Relaxed crystal structures

Cs3Ca3H2Br7 (P4/mmm), relaxed in r2SCAN+rVV10:
{"group": "P4/mmm", "cell": {"a": 5.762, "c": 14.486}, "sites": [["Cs", "2h", 0.5, 0.5, 0.1583], ["Cs", "1d", 0.5, 0.5, 0.5], ["Ca", "1a", 0, 0, 0], ["Ca", "2g", 0, 0, 0.3015], ["H", "2g", 0, 0, 0.1521], ["Br", "2f", 0, 0.5, 0], ["Br", "4i", 0, 0.5, 0.3137], ["Br", "1b", 0, 0, 0.5]]}

Cs3Ca3H2Cl7 (P4/mmm), relaxed in r2SCAN+rVV10:
{"group": "P4/mmm", "cell": {"a": 5.442, "c": 14.257}, "sites": [["Cs", "2h", 0.5, 0.5, 0.1601], ["Cs", "1d", 0.5, 0.5, 0.5], ["Ca", "1a", 0, 0, 0], ["Ca", "2g", 0, 0, 0.3095], ["H", "2g", 0, 0, 0.1559], ["Cl", "2f", 0, 0.5, 0], ["Cl", "4i", 0, 0.5, 0.3181], ["Cl", "1b", 0, 0, 0.5]]}

Cs2SiH2Br4 (I4/mmm), relaxed in r2SCAN+rVV10:
{"group": "I4/mmm", "cell": {"a": 7.77, "c": 9.55}, "sites": [["Cs", "4d", 0, 0.5, 0.25], ["Si", "2a", 0, 0, 0], ["H", "4e", 0, 0, 0.1542], ["Br", "8h", 0.2291, 0.2291, 0]]}

Cs2SiH2Br4 (P4/mmm), relaxed in r2SCAN+rVV10:
{"group": "P4/mmm", "cell": {"a": 7.742, "c": 4.857}, "sites": [["Cs", "2e", 0, 0.5, 0.5], ["Si", "1a", 0, 0, 0], ["H", "2g", 0, 0, 0.3028], ["Br", "4j", 0.23, 0.23, 0]]}

Cs2SiH2Br4 (P42/mnm), relaxed in r2SCAN+rVV10:
{"group": "P4_2/mnm", "cell": {"a": 7.219, "c": 10.897}, "sites": [["Cs", "4d", 0, 0.5, 0.25], ["Si", "2a", 0, 0, 0], ["H", "4f", 0.1447, 0.1447, 0], ["Br", "4g", 0.2449, 0.7551, 0], ["Br", "4e", 0, 0, 0.2299]]}
